Relaxed structures from a DFT study of a neutral Ge atom on Si's site in clean Si(001)-2×1, strained by −3.0% in its plane

They can include metastable forms and reference structures, such as a clean host or a free molecule. Learned potentials proposed many of the starting structures, and made any amorphous part.

A slab (GeH32Si223), relaxed in r2SCAN+rVV10 with the first 64 atoms held:
256
Lattice="14.9135 0 0 0 14.9135 0 0 0 32.5" pbc="T T F"
H 1.111 1.864 6
H 2.618 1.864 6
H 4.839 1.864 6
H 6.346 1.864 6
H 8.568 1.864 6
H 10.074 1.864 6
H 12.296 1.864 6
H 13.803 1.864 6
H 1.111 5.593 6
H 2.618 5.593 6
H 4.839 5.593 6
H 6.346 5.593 6
H 8.568 5.593 6
H 10.074 5.593 6
H 12.296 5.593 6
H 13.803 5.593 6
H 1.111 9.321 6
H 2.618 9.321 6
H 4.839 9.321 6
H 6.346 9.321 6
H 8.568 9.321 6
H 10.074 9.321 6
H 12.296 9.321 6
H 13.803 9.321 6
H 1.111 13.049 6
H 2.618 13.049 6
H 4.839 13.049 6
H 6.346 13.049 6
H 8.568 13.049 6
H 10.074 13.049 6
H 12.296 13.049 6
H 13.803 13.049 6
Si 0 1.864 6.993
Si 3.728 1.864 6.993
Si 7.457 1.864 6.993
Si 11.185 1.864 6.993
Si 0 5.593 6.993
Si 3.728 5.593 6.993
Si 7.457 5.593 6.993
Si 11.185 5.593 6.993
Si 0 9.321 6.993
Si 3.728 9.321 6.993
Si 7.457 9.321 6.993
Si 11.185 9.321 6.993
Si 0 13.049 6.993
Si 3.728 13.049 6.993
Si 7.457 13.049 6.993
Si 11.185 13.049 6.993
Si 0 0 8.38
Si 3.728 0 8.38
Si 7.457 0 8.38
Si 11.185 0 8.38
Si 0 3.728 8.38
Si 3.728 3.728 8.38
Si 7.457 3.728 8.38
Si 11.185 3.728 8.38
Si 0 7.457 8.38
Si 3.728 7.457 8.38
Si 7.457 7.457 8.38
Si 11.185 7.457 8.38
Si 0 11.185 8.38
Si 3.728 11.185 8.38
Si 7.457 11.185 8.38
Si 11.185 11.185 8.38
Si 1.864 0 9.764
Si 5.592 0 9.771
Si 9.321 0 9.764
Si 13.049 0 9.771
Si 1.864 3.728 9.764
Si 5.593 3.728 9.772
Si 9.321 3.728 9.764
Si 13.05 3.728 9.772
Si 1.864 7.457 9.764
Si 5.592 7.457 9.771
Si 9.321 7.457 9.764
Si 13.049 7.457 9.771
Si 1.864 11.185 9.764
Si 5.593 11.185 9.772
Si 9.321 11.185 9.764
Si 13.05 11.185 9.772
Si 1.864 1.864 11.149
Si 9.321 1.864 11.149
Si 1.864 5.593 11.15
Si 9.321 5.593 11.15
Si 1.864 9.321 11.149
Si 9.321 9.321 11.149
Si 1.864 13.05 11.15
Si 9.321 13.05 11.15
Si 5.593 1.864 11.163
Si 13.049 1.863 11.162
Si 5.593 5.593 11.163
Si 13.049 5.593 11.163
Si 5.593 9.321 11.163
Si 13.049 9.321 11.163
Si 5.593 13.05 11.163
Si 13.049 13.05 11.162
Si 0.008 1.863 12.545
Si 3.721 1.864 12.545
Si 7.465 1.863 12.545
Si 11.177 1.864 12.545
Si 0.008 5.592 12.545
Si 3.721 5.593 12.545
Si 7.465 5.592 12.545
Si 11.178 5.593 12.545
Si 0.008 9.32 12.545
Si 3.72 9.322 12.545
Si 7.465 9.321 12.545
Si 11.177 9.321 12.545
Si 3.721 13.05 12.545
Si 7.464 13.049 12.545
Si 0.007 13.05 12.545
Si 11.178 13.05 12.545
Si 0.018 0 13.936
Si 3.72 0 13.935
Si 7.475 0 13.936
Si 11.176 0 13.935
Si 0.008 3.727 13.933
Si 3.711 3.728 13.935
Si 7.466 3.728 13.934
Si 11.168 3.728 13.934
Si 0.018 7.456 13.935
Si 3.719 7.457 13.934
Si 7.475 7.456 13.935
Si 11.176 7.457 13.934
Si 0.008 11.186 13.933
Si 3.711 11.186 13.935
Si 7.466 11.185 13.934
Si 11.168 11.187 13.934
Si 5.598 0 15.299
Si 13.054 0 15.298
Si 1.857 3.726 15.348
Si 5.588 3.728 15.298
Si 9.317 3.726 15.348
Si 13.045 3.728 15.298
Si 5.597 7.457 15.297
Si 13.054 7.457 15.298
Si 1.857 11.187 15.348
Si 5.588 11.185 15.298
Si 9.317 11.187 15.348
Si 13.045 11.185 15.298
Si 1.871 0 15.352
Si 9.326 0 15.352
Si 1.87 7.457 15.35
Si 9.327 7.457 15.35
Si 5.593 1.865 16.679
Si 13.049 1.864 16.678
Si 1.862 5.59 16.746
Si 5.592 5.593 16.677
Si 9.323 5.59 16.747
Si 13.049 5.592 16.677
Si 1.862 9.324 16.746
Si 5.593 9.321 16.677
Si 9.323 9.324 16.747
Si 13.049 9.321 16.678
Si 5.593 13.049 16.679
Si 13.05 13.049 16.677
Si 1.865 1.865 16.751
Si 9.32 1.865 16.751
Si 1.865 13.049 16.751
Si 9.32 13.049 16.751
Si 3.766 1.867 18.106
Si 7.42 1.863 18.106
Si 11.221 1.866 18.103
Si 14.878 1.863 18.104
Si 3.761 5.586 18.098
Si 7.423 5.591 18.099
Si 11.222 5.59 18.103
Si 14.877 5.595 18.103
Si 3.761 9.328 18.099
Si 7.423 9.323 18.099
Si 11.221 9.322 18.104
Si 14.877 9.319 18.104
Si 3.766 13.046 18.105
Si 11.222 13.046 18.103
Si 7.419 13.051 18.105
Si 14.877 13.051 18.103
Si 3.764 0 19.491
Si 7.375 0 19.5
Si 11.219 -0.001 19.487
Si 14.834 0 19.496
Si 3.811 3.729 19.501
Si 7.422 3.73 19.492
Si 11.266 3.729 19.497
Si 14.88 3.73 19.489
Si 3.736 7.457 19.47
Si 7.399 7.457 19.48
Si 11.221 7.456 19.489
Si 14.829 7.457 19.498
Si 3.811 11.185 19.501
Si 7.422 11.185 19.492
Si 11.266 11.184 19.498
Si 14.88 11.185 19.489
Si 1.842 0.001 20.771
Si 1.887 3.731 20.772
Si 9.344 3.728 20.772
Si 1.836 7.458 20.774
Si 9.303 7.455 20.773
Si 1.887 11.187 20.772
Si 9.344 11.184 20.773
Si 9.299 14.911 20.771
Si 5.559 0 20.993
Si 13.016 -0.001 20.985
Si 5.626 3.724 20.994
Si 13.083 3.729 20.988
Ge 5.555 7.457 20.997
Si 13.015 7.456 20.988
Si 5.627 11.191 20.994
Si 13.083 11.185 20.988
Si 1.864 1.866 22.14
Si 9.322 1.862 22.138
Si 1.866 5.593 22.144
Si 9.318 5.591 22.145
Si 1.866 9.324 22.142
Si 9.318 9.32 22.141
Si 9.321 13.048 22.142
Si 1.865 13.051 22.141
Si 5.593 1.862 22.419
Si 13.05 1.863 22.41
Si 5.593 5.565 22.443
Si 13.049 5.592 22.414
Si 5.593 9.35 22.443
Si 13.049 9.32 22.414
Si 5.593 13.053 22.42
Si 13.05 13.05 22.411
Si 0.092 1.744 23.7
Si 7.554 1.749 23.703
Si 3.632 1.983 23.705
Si 11.094 1.981 23.699
Si 3.63 5.466 23.718
Si 11.092 5.473 23.704
Si 0.092 5.71 23.703
Si 7.553 5.708 23.718
Si 0.092 9.202 23.702
Si 7.555 9.211 23.713
Si 3.629 9.447 23.715
Si 11.091 9.439 23.701
Si 3.633 12.929 23.707
Si 11.095 12.931 23.702
Si 0.092 13.168 23.7
Si 7.552 13.17 23.707
Si 2.731 -0.001 24.448
Si 10.193 -0.001 24.447
Si 0.987 3.725 24.452
Si 8.46 3.727 24.458
Si 2.737 7.456 24.454
Si 10.194 7.456 24.453
Si 0.987 11.186 24.452
Si 8.46 11.191 24.458
Si 0.531 0 25.238
Si 7.995 0.004 25.241
Si 10.662 3.724 25.241
Si 0.535 7.456 25.237
Si 7.995 7.461 25.246
Si 10.662 11.186 25.241
Si 3.183 3.72 25.251
Si 3.183 11.19 25.251

A slab (GeH32Si223), relaxed in r2SCAN+rVV10 with the first 64 atoms held:
256
Lattice="14.9135 0 0 0 14.9135 0 0 0 32.5" pbc="T T F"
H 1.111 1.864 6
H 2.618 1.864 6
H 4.839 1.864 6
H 6.346 1.864 6
H 8.568 1.864 6
H 10.074 1.864 6
H 12.296 1.864 6
H 13.803 1.864 6
H 1.111 5.593 6
H 2.618 5.593 6
H 4.839 5.593 6
H 6.346 5.593 6
H 8.568 5.593 6
H 10.074 5.593 6
H 12.296 5.593 6
H 13.803 5.593 6
H 1.111 9.321 6
H 2.618 9.321 6
H 4.839 9.321 6
H 6.346 9.321 6
H 8.568 9.321 6
H 10.074 9.321 6
H 12.296 9.321 6
H 13.803 9.321 6
H 1.111 13.049 6
H 2.618 13.049 6
H 4.839 13.049 6
H 6.346 13.049 6
H 8.568 13.049 6
H 10.074 13.049 6
H 12.296 13.049 6
H 13.803 13.049 6
Si 0 1.864 6.993
Si 3.728 1.864 6.993
Si 7.457 1.864 6.993
Si 11.185 1.864 6.993
Si 0 5.593 6.993
Si 3.728 5.593 6.993
Si 7.457 5.593 6.993
Si 11.185 5.593 6.993
Si 0 9.321 6.993
Si 3.728 9.321 6.993
Si 7.457 9.321 6.993
Si 11.185 9.321 6.993
Si 0 13.049 6.993
Si 3.728 13.049 6.993
Si 7.457 13.049 6.993
Si 11.185 13.049 6.993
Si 0 0 8.38
Si 3.728 0 8.38
Si 7.457 0 8.38
Si 11.185 0 8.38
Si 0 3.728 8.38
Si 3.728 3.728 8.38
Si 7.457 3.728 8.38
Si 11.185 3.728 8.38
Si 0 7.457 8.38
Si 3.728 7.457 8.38
Si 7.457 7.457 8.38
Si 11.185 7.457 8.38
Si 0 11.185 8.38
Si 3.728 11.185 8.38
Si 7.457 11.185 8.38
Si 11.185 11.185 8.38
Si 1.864 0 9.763
Si 5.593 0 9.772
Si 9.321 0 9.764
Si 13.049 0 9.772
Si 1.864 3.728 9.764
Si 5.592 3.728 9.772
Si 9.321 3.728 9.764
Si 13.049 3.728 9.772
Si 1.864 7.457 9.764
Si 5.593 7.457 9.772
Si 9.321 7.457 9.764
Si 13.05 7.457 9.772
Si 1.864 11.185 9.764
Si 5.592 11.185 9.772
Si 9.321 11.185 9.764
Si 13.049 11.185 9.772
Si 1.864 1.863 11.149
Si 9.321 1.864 11.149
Si 1.864 5.593 11.149
Si 9.321 5.593 11.149
Si 1.864 9.321 11.149
Si 9.321 9.321 11.15
Si 9.321 13.05 11.149
Si 1.864 13.05 11.148
Si 5.593 1.864 11.163
Si 13.049 1.864 11.163
Si 5.593 5.593 11.163
Si 13.049 5.593 11.163
Si 5.593 9.321 11.163
Si 13.049 9.321 11.163
Si 5.593 13.049 11.164
Si 13.049 13.049 11.164
Si 0.008 1.863 12.544
Si 3.72 1.863 12.545
Si 7.465 1.864 12.546
Si 11.177 1.864 12.546
Si 0.009 5.592 12.545
Si 3.72 5.593 12.545
Si 7.465 5.592 12.545
Si 11.177 5.593 12.545
Si 0.008 9.321 12.545
Si 3.72 9.321 12.545
Si 7.465 9.321 12.545
Si 11.177 9.321 12.545
Si 0.009 13.05 12.544
Si 7.465 13.049 12.546
Si 11.177 13.05 12.546
Si 3.72 13.051 12.545
Si 0.009 0 13.935
Si 3.71 0 13.936
Si 7.466 0 13.935
Si 11.167 0 13.936
Si 0.02 3.727 13.933
Si 3.718 3.728 13.932
Si 7.475 3.728 13.935
Si 11.176 3.729 13.934
Si 0.01 7.456 13.934
Si 3.71 7.457 13.935
Si 7.466 7.456 13.934
Si 11.167 7.457 13.935
Si 0.02 11.186 13.933
Si 3.718 11.186 13.933
Si 7.475 11.185 13.935
Si 11.176 11.186 13.934
Si 5.588 0 15.299
Si 13.044 0 15.299
Si 5.596 3.727 15.295
Si 13.056 3.726 15.294
Si 5.588 7.457 15.298
Si 13.045 7.456 15.297
Si 5.596 11.186 15.295
Si 13.056 11.187 15.294
Si 1.858 0 15.351
Si 9.315 0 15.352
Si 1.87 3.728 15.35
Si 9.327 3.729 15.352
Si 1.859 7.457 15.351
Si 9.315 7.457 15.35
Si 1.87 11.185 15.35
Si 9.327 11.184 15.352
Si 5.592 1.865 16.677
Si 13.049 1.865 16.678
Si 5.591 5.59 16.674
Si 13.052 5.589 16.673
Si 5.591 9.323 16.675
Si 13.053 9.324 16.673
Si 5.592 13.048 16.677
Si 13.048 13.049 16.678
Si 1.864 1.865 16.751
Si 9.321 1.865 16.751
Si 1.865 5.593 16.75
Si 9.321 5.594 16.752
Si 1.865 9.321 16.75
Si 9.321 9.319 16.752
Si 1.864 13.049 16.751
Si 9.32 13.049 16.751
Si 3.765 1.862 18.104
Si 7.419 1.869 18.104
Si 11.221 1.863 18.105
Si 14.876 1.867 18.104
Si 3.766 5.595 18.103
Si 7.417 5.588 18.1
Si 11.227 5.59 18.099
Si 14.877 5.591 18.103
Si 3.766 9.319 18.104
Si 7.417 9.326 18.101
Si 11.227 9.322 18.098
Si 14.877 9.324 18.103
Si 7.419 13.045 18.103
Si 11.221 13.05 18.105
Si 14.876 13.048 18.104
Si 3.765 13.051 18.104
Si 3.809 0 19.497
Si 7.419 0 19.486
Si 11.266 -0.001 19.497
Si 14.878 0.001 19.489
Si 3.763 3.729 19.489
Si 7.375 3.73 19.5
Si 11.218 3.729 19.492
Si 14.831 3.73 19.498
Si 3.809 7.457 19.498
Si 7.399 7.456 19.477
Si 11.297 7.456 19.48
Si 14.883 7.457 19.488
Si 3.762 11.185 19.489
Si 7.375 11.184 19.5
Si 11.218 11.183 19.491
Si 14.831 11.186 19.498
Si 1.886 0.001 20.771
Si 1.841 3.73 20.77
Si 9.297 3.721 20.775
Si 1.888 7.458 20.77
Ge 9.351 7.453 20.776
Si 1.841 11.187 20.77
Si 9.298 11.186 20.774
Si 9.339 14.911 20.766
Si 5.625 0.001 20.989
Si 13.082 0.001 20.988
Si 5.558 3.729 20.99
Si 13.015 3.728 20.99
Si 5.621 7.458 20.992
Si 13.091 7.457 20.991
Si 5.558 11.185 20.99
Si 13.015 11.186 20.99
Si 1.863 1.866 22.139
Si 9.318 1.854 22.138
Si 1.864 5.594 22.139
Si 1.864 9.323 22.138
Si 1.863 13.051 22.14
Si 9.319 13.052 22.136
Si 9.322 5.561 22.172
Si 9.321 9.346 22.171
Si 5.592 1.865 22.415
Si 13.048 1.864 22.415
Si 5.593 5.592 22.418
Si 13.049 5.592 22.417
Si 5.593 9.323 22.418
Si 13.049 9.322 22.416
Si 5.592 13.05 22.415
Si 13.048 13.05 22.415
Si 3.634 1.747 23.701
Si 11.087 1.747 23.696
Si 0.093 1.981 23.701
Si 7.549 1.985 23.703
Si 0.094 5.471 23.703
Si 7.544 5.472 23.718
Si 3.634 5.713 23.702
Si 11.102 5.709 23.724
Si 3.634 9.204 23.702
Si 11.101 9.209 23.721
Si 0.095 9.438 23.701
Si 7.543 9.444 23.719
Si 0.092 12.929 23.703
Si 7.551 12.933 23.7
Si 3.634 13.17 23.702
Si 11.087 13.173 23.697
Si 8.45 0.002 24.447
Si 2.734 3.729 24.449
Si 0.993 7.454 24.448
Si 2.734 11.187 24.448
Si 0.993 14.911 24.448
Si 10.197 3.73 24.458
Si 8.444 7.459 24.457
Si 10.195 11.19 24.456
Si 3.193 0.002 25.238
Si 10.65 0.003 25.239
Si 0.534 3.726 25.239
Si 7.993 3.723 25.248
Si 3.193 7.458 25.239
Si 10.645 7.46 25.245
Si 0.534 11.183 25.239
Si 7.992 11.196 25.247

A slab (GeH32Si223), relaxed in r2SCAN+rVV10 with the first 64 atoms held:
256
Lattice="14.9135 0 0 0 14.9135 0 0 0 32.5" pbc="T T F"
H 1.111 1.864 6
H 2.618 1.864 6
H 4.839 1.864 6
H 6.346 1.864 6
H 8.568 1.864 6
H 10.074 1.864 6
H 12.296 1.864 6
H 13.803 1.864 6
H 1.111 5.593 6
H 2.618 5.593 6
H 4.839 5.593 6
H 6.346 5.593 6
H 8.568 5.593 6
H 10.074 5.593 6
H 12.296 5.593 6
H 13.803 5.593 6
H 1.111 9.321 6
H 2.618 9.321 6
H 4.839 9.321 6
H 6.346 9.321 6
H 8.568 9.321 6
H 10.074 9.321 6
H 12.296 9.321 6
H 13.803 9.321 6
H 1.111 13.049 6
H 2.618 13.049 6
H 4.839 13.049 6
H 6.346 13.049 6
H 8.568 13.049 6
H 10.074 13.049 6
H 12.296 13.049 6
H 13.803 13.049 6
Si 0 1.864 6.993
Si 3.728 1.864 6.993
Si 7.457 1.864 6.993
Si 11.185 1.864 6.993
Si 0 5.593 6.993
Si 3.728 5.593 6.993
Si 7.457 5.593 6.993
Si 11.185 5.593 6.993
Si 0 9.321 6.993
Si 3.728 9.321 6.993
Si 7.457 9.321 6.993
Si 11.185 9.321 6.993
Si 0 13.049 6.993
Si 3.728 13.049 6.993
Si 7.457 13.049 6.993
Si 11.185 13.049 6.993
Si 0 0 8.38
Si 3.728 0 8.38
Si 7.457 0 8.38
Si 11.185 0 8.38
Si 0 3.728 8.38
Si 3.728 3.728 8.38
Si 7.457 3.728 8.38
Si 11.185 3.728 8.38
Si 0 7.457 8.38
Si 3.728 7.457 8.38
Si 7.457 7.457 8.38
Si 11.185 7.457 8.38
Si 0 11.185 8.38
Si 3.728 11.185 8.38
Si 7.457 11.185 8.38
Si 11.185 11.185 8.38
Si 1.864 0 9.763
Si 5.593 0 9.772
Si 9.321 0 9.764
Si 13.049 0 9.772
Si 1.864 3.728 9.764
Si 5.593 3.728 9.772
Si 9.321 3.728 9.764
Si 13.05 3.728 9.772
Si 1.864 7.457 9.764
Si 5.592 7.457 9.772
Si 9.321 7.457 9.764
Si 13.049 7.457 9.772
Si 1.864 11.185 9.764
Si 5.593 11.185 9.772
Si 9.321 11.185 9.764
Si 13.05 11.185 9.772
Si 1.864 1.863 11.148
Si 9.321 1.864 11.149
Si 1.864 5.593 11.149
Si 9.321 5.593 11.15
Si 1.864 9.321 11.149
Si 9.321 9.321 11.149
Si 9.321 13.05 11.15
Si 1.864 13.05 11.149
Si 5.593 1.864 11.164
Si 13.049 1.864 11.164
Si 5.593 5.593 11.163
Si 13.049 5.593 11.163
Si 5.593 9.321 11.163
Si 13.049 9.321 11.163
Si 5.593 13.049 11.163
Si 13.049 13.049 11.163
Si 0.009 1.863 12.545
Si 3.72 1.863 12.544
Si 7.465 1.864 12.546
Si 11.177 1.865 12.546
Si 0.008 5.593 12.545
Si 3.72 5.593 12.545
Si 7.465 5.592 12.545
Si 11.177 5.593 12.545
Si 0.008 9.32 12.545
Si 3.72 9.321 12.545
Si 7.465 9.321 12.545
Si 11.177 9.321 12.545
Si 0.008 13.05 12.545
Si 7.465 13.049 12.546
Si 11.177 13.05 12.546
Si 3.72 13.051 12.545
Si 0.018 0 13.936
Si 3.72 0.001 13.935
Si 7.475 0 13.936
Si 11.176 0 13.935
Si 0.011 3.727 13.933
Si 3.709 3.728 13.933
Si 7.466 3.728 13.934
Si 11.167 3.729 13.935
Si 0.018 7.456 13.935
Si 3.719 7.457 13.934
Si 7.475 7.456 13.935
Si 11.176 7.457 13.934
Si 0.01 11.185 13.932
Si 3.709 11.187 13.933
Si 7.466 11.185 13.934
Si 11.167 11.185 13.935
Si 5.598 0 15.299
Si 13.054 0 15.299
Si 5.586 3.726 15.294
Si 13.046 3.727 15.295
Si 5.597 7.457 15.297
Si 13.054 7.457 15.298
Si 5.586 11.187 15.294
Si 13.046 11.186 15.295
Si 1.87 0 15.351
Si 9.327 0 15.352
Si 1.858 3.728 15.35
Si 9.315 3.729 15.352
Si 1.87 7.457 15.351
Si 9.327 7.457 15.35
Si 1.858 11.185 15.35
Si 9.315 11.184 15.352
Si 5.594 1.865 16.678
Si 13.05 1.865 16.678
Si 5.589 5.589 16.673
Si 13.051 5.59 16.674
Si 5.589 9.324 16.673
Si 13.051 9.323 16.675
Si 5.593 13.049 16.678
Si 13.05 13.048 16.677
Si 1.865 1.865 16.751
Si 9.321 1.865 16.751
Si 1.864 5.592 16.75
Si 9.321 5.594 16.751
Si 1.864 9.321 16.751
Si 9.321 9.319 16.752
Si 1.865 13.049 16.75
Si 9.321 13.049 16.751
Si 3.766 1.867 18.104
Si 7.421 1.864 18.105
Si 11.223 1.868 18.104
Si 14.877 1.863 18.104
Si 3.765 5.59 18.103
Si 7.415 5.591 18.099
Si 11.225 5.587 18.1
Si 14.876 5.595 18.103
Si 3.765 9.323 18.103
Si 7.415 9.323 18.099
Si 11.225 9.325 18.101
Si 14.876 9.32 18.104
Si 3.766 13.047 18.104
Si 11.223 13.044 18.103
Si 7.421 13.05 18.104
Si 14.877 13.052 18.103
Si 3.764 0 19.489
Si 7.376 0 19.497
Si 11.223 -0.001 19.485
Si 14.833 0 19.497
Si 3.811 3.729 19.498
Si 7.424 3.73 19.492
Si 11.267 3.729 19.5
Si 14.88 3.729 19.489
Si 3.759 7.457 19.489
Si 7.344 7.457 19.48
Si 11.243 7.456 19.477
Si 14.833 7.457 19.497
Si 3.811 11.185 19.498
Si 7.424 11.184 19.492
Si 11.267 11.183 19.5
Si 14.879 11.186 19.489
Si 1.843 0.001 20.77
Si 1.887 3.73 20.77
Si 9.345 3.723 20.775
Si 1.84 7.458 20.77
Ge 9.291 7.454 20.777
Si 1.887 11.187 20.77
Si 9.344 11.189 20.775
Si 9.303 14.911 20.764
Si 5.56 0 20.988
Si 13.017 -0.001 20.988
Si 5.627 3.729 20.99
Si 13.084 3.729 20.99
Si 5.551 7.457 20.991
Si 13.021 7.456 20.992
Si 5.627 11.186 20.99
Si 13.084 11.185 20.99
Si 1.865 1.866 22.139
Si 9.323 1.856 22.134
Si 1.864 5.594 22.14
Si 1.864 9.322 22.138
Si 1.865 13.051 22.14
Si 9.323 13.054 22.138
Si 9.32 5.563 22.174
Si 9.32 9.347 22.171
Si 5.594 1.864 22.414
Si 13.05 1.863 22.414
Si 5.593 5.592 22.417
Si 13.049 5.591 22.418
Si 5.592 9.322 22.417
Si 13.049 9.322 22.417
Si 13.05 13.05 22.415
Si 5.594 13.051 22.415
Si 0.094 1.745 23.701
Si 7.555 1.746 23.694
Si 3.636 1.982 23.701
Si 11.091 1.982 23.7
Si 3.634 5.473 23.703
Si 11.099 5.471 23.72
Si 0.094 5.711 23.703
Si 7.539 5.709 23.726
Si 0.094 9.202 23.702
Si 7.54 9.209 23.721
Si 3.633 9.439 23.701
Si 11.098 9.442 23.717
Si 3.637 12.93 23.703
Si 11.092 12.93 23.702
Si 0.094 13.167 23.702
Si 7.554 13.172 23.699
Si 2.736 -0.001 24.447
Si 10.19 0 24.446
Si 0.994 3.727 24.448
Si 2.735 7.456 24.448
Si 0.994 11.185 24.449
Si 8.445 3.729 24.457
Si 10.197 7.456 24.457
Si 8.445 11.189 24.458
Si 0.536 0 25.238
Si 7.991 0.004 25.239
Si 3.194 3.727 25.239
Si 10.648 3.718 25.247
Si 0.535 7.457 25.239
Si 7.996 7.46 25.247
Si 3.194 11.184 25.239
Si 10.649 11.192 25.247
